Relaxed surfaces of Fe5BeB2 (I4/mcm)

Miller indices refer to the conventional cell with roughly a = 5.5 Å, c = 10.0 Å. A slab's termination, or an adsorbate's site, needn't be the most stable one. Unless it was free, the lattice is the bulk crystal's, which may come from another functional.

A (105) slab (24 B, 12 Be and 60 Fe atoms, net moment 139.4 μB), relaxed in r2SCAN with the first 39 atoms held:
96
Lattice="5.4574 0 0 -2.7287 14.5246 0 0 0 26.5043" pbc="T T F"
Fe 1.809 4.775 11.011
B 0.65 0.244 11.135
Fe -1.809 10.624 11.119
Be 2.729 6.835 11.38
Fe 3.648 3.047 11.642
B 0.65 13.426 11.625
Fe 1.809 8.896 11.75
Fe 2.729 12.816 11.848
Fe 0.92 2.212 11.947
Fe -0.92 8.061 12.055
B -0.65 12.206 12.071
Be 0 4.272 12.316
Fe 4.538 0.484 12.578
B 2.079 10.863 12.561
Fe 0.92 6.333 12.686
Fe 0 10.253 12.784
Fe -0.92 14.173 12.883
Fe 3.648 5.498 12.991
B 3.378 9.643 13.007
Be 2.729 1.709 13.252
B 0.65 8.3 13.497
Fe 0.92 12.445 13.514
Fe 1.809 3.77 13.622
Fe 2.729 7.69 13.72
Fe -1.809 11.61 13.819
Fe 4.538 2.935 13.927
B -0.65 7.08 13.943
Be 2.729 13.671 14.188
B 2.079 5.737 14.433
Fe 1.809 9.882 14.449
Fe 0.92 1.207 14.558
Fe 0 5.127 14.656
Fe -0.92 9.047 14.754
Fe 3.648 0.372 14.863
B 3.378 4.517 14.879
Be 0 11.107 15.124
B 0.65 3.174 15.369
Fe 0.92 7.319 15.385
Fe -0.92 13.168 15.494
Fe 3.719 7.156 7.17
Fe 1.002 6.407 7.428
B 3.465 9.141 7.942
Fe 4.52 4.628 8.08
B 2.098 8.097 8.097
Fe 0.02 8.571 8.159
Fe 1.764 3.851 8.342
Be 2.738 0.02 8.699
B -0.595 6.583 8.818
Fe -0.915 10.735 8.886
Fe 3.685 2.039 9.01
Fe 2.741 6.005 9.038
Fe 1.946 9.863 9.244
Fe 0.956 1.261 9.281
B 0.655 5.366 9.268
Be 2.699 12.012 9.485
B 3.371 4.021 9.717
Fe 3.688 8.147 9.807
Fe 0.004 3.418 9.977
Fe 1.766 14.018 9.961
Fe 0.937 7.349 10.083
B 2.09 2.81 10.166
Fe -0.984 13.221 10.188
Be 0.031 9.403 10.44
B 4.814 1.45 10.666
Fe -0.909 5.622 10.716
Fe 0.923 11.457 10.806
Fe 2.724 0.871 10.941
Fe 2.726 2.551 15.551
Fe 3.653 6.486 15.699
B 4.814 1.969 15.844
Fe 1.819 12.318 15.786
Be 2.76 8.541 16.066
B 2.088 0.614 16.333
Fe 1.752 4.722 16.316
Fe -1.788 10.591 16.425
Fe -2.724 14.508 16.498
Fe 4.494 3.924 16.564
Fe 0.961 9.797 16.7
B 0.645 13.921 16.778
Be -0.027 5.934 17.016
Fe 0.956 2.143 17.218
B -2.078 12.573 17.238
Fe -0.779 8.081 17.261
Fe 3.677 1.374 17.493
Fe 0.008 11.935 17.457
Fe 1.813 7.212 17.616
B 2.131 11.357 17.69
Be 2.714 3.373 17.811
Fe -0.956 14.105 18.172
Fe 2.749 9.376 18.354
B -0.632 9.854 18.403
Fe 1.779 13.315 18.413
B 0.736 8.808 18.564
Be -0.025 0.81 18.732
Fe -1.725 11.55 19.069
Fe 0.982 10.791 19.338

A (111) slab (24 B, 12 Be and 60 Fe atoms, net moment 139.9 μB), relaxed in r2SCAN with the first 39 atoms held:
96
Lattice="7.7179 0 0 -3.8589 10.6854 0 0 0 25.0983" pbc="T T F"
Be 0 2.323 10.626
Be 3.859 2.323 10.626
B 5.788 5.011 10.583
B 1.929 10.32 10.669
Fe 1.929 1.113 10.831
Fe 0.629 8.649 11.006
Fe 3.23 8.649 11.006
Fe 0 4.646 11.525
Fe 3.859 4.646 11.525
Fe 1.929 6.213 11.458
B -2.848 9.989 11.525
B -1.011 9.989 11.525
Fe 5.788 3.079 11.593
Fe 4.488 0.643 12.044
Fe 7.089 0.643 12.044
Fe -1.929 8.179 12.219
Be 0 6.969 12.425
Be 3.859 6.969 12.425
B 1.929 9.657 12.382
B 1.929 4.281 12.468
Fe -1.929 5.759 12.631
Fe 0.629 2.609 12.806
Fe 3.23 2.609 12.806
Fe 1.929 0.173 13.257
B -1.011 3.949 13.325
B 4.87 3.949 13.325
Fe 0 9.292 13.325
Fe 3.859 9.292 13.325
Fe 1.929 7.725 13.392
Fe 0.629 5.289 13.843
Fe 3.23 5.289 13.843
Fe 5.788 2.139 14.019
Be 0 0.929 14.224
Be 3.859 0.929 14.224
B 1.929 3.617 14.181
B -1.929 8.927 14.267
Fe 1.929 10.405 14.43
Fe -0.629 7.255 14.605
Fe 4.488 7.255 14.605
B 1.929 1.018 7.226
Fe -3.238 10.2 7.5
Fe -0.62 10.2 7.5
B 4.922 0.691 7.901
B 6.655 0.691 7.901
Fe 0.041 6.061 7.948
Fe 3.818 6.061 7.948
Fe -1.929 7.589 7.949
Fe 1.929 4.166 8.075
Fe 0.593 2.009 8.421
Fe 3.265 2.009 8.421
B -1.929 5.617 8.719
Be 0.055 8.371 8.707
Be 3.804 8.371 8.707
Fe 1.929 9.634 8.685
B 1.929 0.389 8.898
Fe -0.608 4.022 9.238
Fe 4.467 4.022 9.238
Fe 1.929 7.174 9.15
Fe 5.788 1.695 9.527
Fe 3.872 0.014 9.741
Fe 7.705 0.014 9.741
B 1.016 5.325 9.687
B 2.843 5.325 9.687
Fe -1.929 9.074 9.792
Fe -0.622 6.679 10.209
Fe 4.481 6.679 10.209
Fe 1.929 3.531 10.435
Fe 0.003 3.25 15.124
Fe 3.856 3.25 15.124
Fe 5.788 4.863 15.059
B 1.018 8.589 15.139
B 2.841 8.589 15.139
Fe 1.929 1.7 15.154
Fe 1.929 6.727 15.643
Fe -3.245 9.903 15.629
Fe -0.614 9.903 15.629
B 5.788 2.84 15.966
B -1.929 8.211 15.992
Be 0.048 5.585 16.133
Be 3.811 5.585 16.133
Fe 1.929 4.296 16.188
Fe 4.421 1.246 16.581
Fe 7.156 1.246 16.581
Fe 1.929 9.712 16.755
Fe 0.097 7.885 16.945
Fe 3.762 7.885 16.945
B 1.064 2.549 16.998
B 2.795 2.549 16.998
Fe -1.929 6.349 16.956
Fe 1.929 0.608 17.319
Fe -0.617 3.784 17.345
Fe 4.475 3.784 17.345
B 5.788 2.302 17.663
Be -0.016 10.108 17.838
Be 3.875 10.108 17.838
Fe -1.929 8.911 17.908

A (100) slab (16 B, 8 Be and 40 Fe atoms, net moment 93.1 μB), relaxed in r2SCAN with the first 26 atoms held:
64
Lattice="5.4574 0 0 0 9.9642 0 0 0 24.4051" pbc="T T F"
B 0.65 0 10.448
B 4.808 4.982 10.448
Fe 4.538 1.437 10.718
Fe 0.92 3.545 10.718
Fe 0.92 6.419 10.718
Fe 4.538 8.527 10.718
Fe 1.809 1.437 11.608
Fe 3.648 3.545 11.608
Fe 3.648 6.419 11.608
Fe 1.809 8.527 11.608
B 3.378 0 11.878
B 2.079 4.982 11.878
Fe 0 0 12.527
Be 0 2.491 12.527
Fe 0 4.982 12.527
Be 0 7.473 12.527
B 2.079 0 13.177
B 3.378 4.982 13.177
Fe 3.648 1.437 13.447
Fe 1.809 3.545 13.447
Fe 1.809 6.419 13.447
Fe 3.648 8.527 13.447
Fe 0.92 1.437 14.336
Fe 4.538 3.545 14.336
Fe 4.538 6.419 14.336
Fe 0.92 8.527 14.336
Fe 0.163 0 7.071
Be 0 2.491 7.089
Fe 5.295 4.982 7.071
Be 0 7.473 7.089
B 2.094 0 7.818
B 3.363 4.982 7.818
Fe 3.649 1.367 8.014
Fe 1.809 3.615 8.014
Fe 1.809 6.35 8.014
Fe 3.649 8.597 8.014
Fe 0.927 1.436 8.85
Fe 4.53 3.546 8.85
Fe 4.53 6.418 8.85
Fe 0.927 8.528 8.85
B 4.825 0 9.138
B 0.632 4.982 9.138
Fe 2.744 0 9.829
Be 2.729 2.491 9.782
Fe 2.713 4.982 9.829
Be 2.729 7.473 9.782
B 4.816 0 14.661
B 0.642 4.982 14.661
Fe 2.723 0 15.22
Be 2.729 2.491 15.246
Fe 2.734 4.982 15.22
Be 2.729 7.473 15.246
B 0.659 0 15.959
B 4.799 4.982 15.959
Fe 4.546 1.409 16.248
Fe 0.911 3.573 16.248
Fe 0.911 6.391 16.248
Fe 4.546 8.555 16.248
Fe 1.855 1.407 17
Fe 3.602 3.575 17
Fe 3.602 6.389 17
Fe 1.855 8.557 17
B 3.374 0 17.201
B 2.083 4.982 17.201
